Relaxed surfaces of BNSi16C14 (P-42m)

Miller indices refer to the conventional cell with roughly a = 4.4 Å, c = 17.5 Å. A slab's termination, or an adsorbate's site, needn't be the most stable one. Unless it was free, the lattice is the bulk crystal's, which may come from another functional.

A (110) slab (4 B, 56 C, 4 N and 64 Si atoms), relaxed in r2SCAN with the first 64 atoms held:
128
Lattice="6.1703 0 0 0 17.4872 0 0 0 24.533" pbc="T T F"
B 0 0 9.945
N 3.085 0 9.945
Si 1.528 3.304 9.945
Si 4.643 3.304 9.945
C 0 4.403 9.945
C 3.085 4.38 9.945
Si 1.542 7.656 9.945
Si 4.629 7.656 9.945
C 0 8.744 9.945
C 3.085 8.744 9.945
Si 1.545 12.008 9.945
Si 4.626 12.008 9.945
C 0 13.084 9.945
C 3.085 13.107 9.945
Si 1.546 16.365 9.945
Si 4.625 16.365 9.945
Si 0 1.122 11.491
Si 3.085 1.122 11.485
C 1.543 2.216 11.488
C 4.628 2.216 11.488
Si 0 5.48 11.49
Si 3.085 5.48 11.486
C 1.543 6.568 11.488
C 4.628 6.568 11.488
Si 0 9.832 11.487
Si 3.085 9.832 11.489
C 1.543 10.92 11.488
C 4.628 10.92 11.488
Si 0 14.183 11.473
Si 3.085 14.183 11.503
C 1.543 15.271 11.488
C 4.628 15.271 11.488
N 0 0 13.03
B 3.085 0 13.03
Si 1.558 3.304 13.03
Si 4.613 3.304 13.03
C 0 4.38 13.03
C 3.085 4.403 13.03
Si 1.543 7.656 13.03
Si 4.627 7.656 13.03
C 0 8.744 13.03
C 3.085 8.744 13.03
Si 1.541 12.008 13.03
Si 4.63 12.008 13.03
C 0 13.107 13.03
C 3.085 13.084 13.03
Si 1.539 16.365 13.03
Si 4.631 16.365 13.03
Si 0 1.122 14.57
Si 3.085 1.122 14.576
C 1.543 2.216 14.573
C 4.628 2.216 14.573
Si 0 5.48 14.571
Si 3.085 5.48 14.575
C 1.543 6.568 14.573
C 4.628 6.568 14.573
Si 0 9.832 14.574
Si 3.085 9.832 14.572
C 1.543 10.92 14.573
C 4.628 10.92 14.573
Si 0 14.183 14.588
Si 3.085 14.183 14.558
C 1.543 15.271 14.573
C 4.628 15.271 14.573
B 3.085 0.051 6.596
C 0 4.335 6.878
C 3.085 4.375 6.861
C 0 8.698 6.877
C 3.085 8.699 6.874
C 3.085 13.04 6.866
C 0 13.067 6.887
N 0 17.377 7.026
Si 1.557 3.507 7.084
Si 4.613 3.507 7.084
Si 1.544 7.855 7.102
Si 4.627 7.855 7.102
Si 1.541 12.21 7.102
Si 4.629 12.21 7.102
Si 1.541 16.586 7.102
Si 4.629 16.586 7.102
Si 3.085 1.117 8.217
Si 0 5.467 8.346
Si 3.085 5.467 8.35
Si 3.085 9.819 8.347
Si 3.085 14.171 8.325
Si 0 1.117 8.388
C 1.539 2.177 8.365
C 4.631 2.177 8.365
C 1.542 6.53 8.383
C 4.628 6.53 8.383
Si 0 9.818 8.351
C 1.542 10.882 8.382
C 4.628 10.882 8.382
Si 0 14.182 8.364
C 1.555 15.25 8.376
C 4.615 15.25 8.376
C 3.085 4.348 16.124
C 0 4.355 16.146
C 0 8.706 16.138
C 3.085 8.706 16.133
C 3.085 13.057 16.114
B 0 17.435 16.144
Si 1.54 3.288 16.17
Si 4.631 3.288 16.17
Si 1.543 7.643 16.169
Si 4.628 7.643 16.169
Si 1.541 11.997 16.169
Si 4.63 11.997 16.169
C 0 13.064 16.154
Si 1.558 16.344 16.179
Si 4.612 16.344 16.179
N 3.085 17.452 16.174
Si 3.085 1.33 17.417
Si 0 5.683 17.418
Si 3.085 5.674 17.412
Si 0 10.036 17.417
Si 3.085 10.031 17.415
Si 3.085 14.348 17.419
Si 0 14.428 17.413
Si 0 1.304 17.463
C 1.554 2.17 17.642
C 4.617 2.17 17.642
C 1.545 6.522 17.642
C 4.625 6.522 17.642
C 1.545 10.876 17.641
C 4.626 10.876 17.641
C 1.571 15.224 17.65
C 4.6 15.224 17.65

A (104) slab (4 B, 56 C, 4 N and 64 Si atoms), relaxed in r2SCAN with the first 64 atoms held:
128
Lattice="4.3631 0 0 0 24.706 0 0 0 24.5761" pbc="T T F"
C 0 6.179 9.948
C 0 9.268 9.949
C 0 0.025 9.97
Si 3.273 1.565 9.967
C 0 3.106 9.963
Si 3.271 4.646 9.961
Si 3.283 7.72 9.96
Si 3.27 10.811 9.951
B 0 12.378 9.97
Si 3.27 13.944 9.989
C 0 15.487 9.992
Si 3.283 17.035 9.98
C 0 18.576 9.992
Si 3.271 20.11 9.98
C 0 21.649 9.977
Si 3.273 23.191 9.973
Si 1.09 0.025 11.51
C 2.182 1.565 11.507
Si 1.092 3.107 11.503
C 2.182 4.654 11.508
Si 1.08 6.194 11.489
C 2.182 7.727 11.493
Si 1.093 9.273 11.492
N 2.182 10.837 11.514
Si 1.093 12.4 11.536
C 2.182 13.946 11.536
Si 1.08 15.479 11.54
C 2.182 17.019 11.52
Si 1.092 18.567 11.526
C 2.182 20.108 11.521
Si 1.09 21.649 11.518
C 2.182 23.19 11.514
Si 3.271 1.564 13.049
C 0 3.097 13.036
Si 3.283 4.638 13.048
C 0 6.186 13.037
Si 3.27 7.729 13.039
C 0 0.024 13.051
B 0 9.296 13.058
Si 3.27 10.862 13.078
C 0 12.405 13.08
Si 3.283 13.953 13.069
C 0 15.494 13.08
Si 3.271 17.028 13.068
C 0 18.567 13.065
Si 3.273 20.108 13.061
C 0 21.649 13.058
Si 3.273 23.189 13.055
Si 1.092 0.024 14.591
C 2.182 1.572 14.597
Si 1.08 3.112 14.577
C 2.182 4.645 14.581
Si 1.093 6.191 14.58
N 2.182 7.755 14.603
Si 1.093 9.318 14.625
C 2.182 10.864 14.624
Si 1.08 12.397 14.628
C 2.182 13.937 14.608
Si 1.092 15.485 14.614
C 2.182 17.026 14.61
Si 1.09 18.566 14.607
C 2.182 20.108 14.603
Si 1.09 21.649 14.599
C 2.182 23.189 14.596
B 4.323 15.463 6.771
C 4.322 0.034 6.903
C 4.322 3.104 6.896
C 4.32 6.178 6.891
C 4.33 9.241 6.856
C 4.297 12.336 6.893
C 4.321 18.618 6.922
C 4.324 21.675 6.91
Si 3.474 1.568 7.129
Si 3.476 4.641 7.123
Si 3.473 7.716 7.112
Si 3.488 10.774 7.106
Si 3.435 13.863 7.102
Si 3.442 17.093 7.103
Si 3.473 20.146 7.147
Si 3.473 23.205 7.137
Si 1.066 9.27 8.34
Si 1.077 0.028 8.375
C 2.145 1.568 8.41
Si 1.077 3.106 8.366
C 2.145 4.646 8.403
Si 1.08 6.186 8.359
C 2.147 7.733 8.404
C 2.147 10.807 8.374
Si 1.074 12.35 8.364
N 2.154 13.921 8.42
Si 1.077 15.477 8.367
C 2.154 17.015 8.434
Si 1.07 18.569 8.391
C 2.144 20.112 8.425
Si 1.076 21.655 8.384
C 2.145 23.195 8.417
Si 3.252 4.625 16.127
C 4.33 0.03 16.158
Si 3.257 1.555 16.183
C 4.316 3.099 16.157
B 4.311 6.197 16.186
Si 3.267 7.792 16.244
C 4.332 9.322 16.186
Si 3.27 10.872 16.21
C 4.328 12.41 16.19
Si 3.258 13.947 16.212
C 4.326 15.487 16.173
Si 3.259 17.03 16.205
C 4.326 18.572 16.168
Si 3.257 20.112 16.199
C 4.327 21.656 16.161
Si 3.257 23.192 16.193
Si 1.293 0.037 17.442
Si 1.291 3.107 17.402
Si 1.293 18.573 17.447
Si 1.293 21.657 17.441
N 2.107 4.623 17.546
Si 1.337 6.205 17.453
Si 1.288 9.301 17.478
Si 1.298 12.401 17.46
Si 1.292 15.487 17.454
C 2.145 1.599 17.676
C 2.159 7.756 17.71
C 2.137 10.846 17.675
C 2.139 13.944 17.687
C 2.136 17.03 17.678
C 2.137 20.118 17.673
C 2.138 23.207 17.67
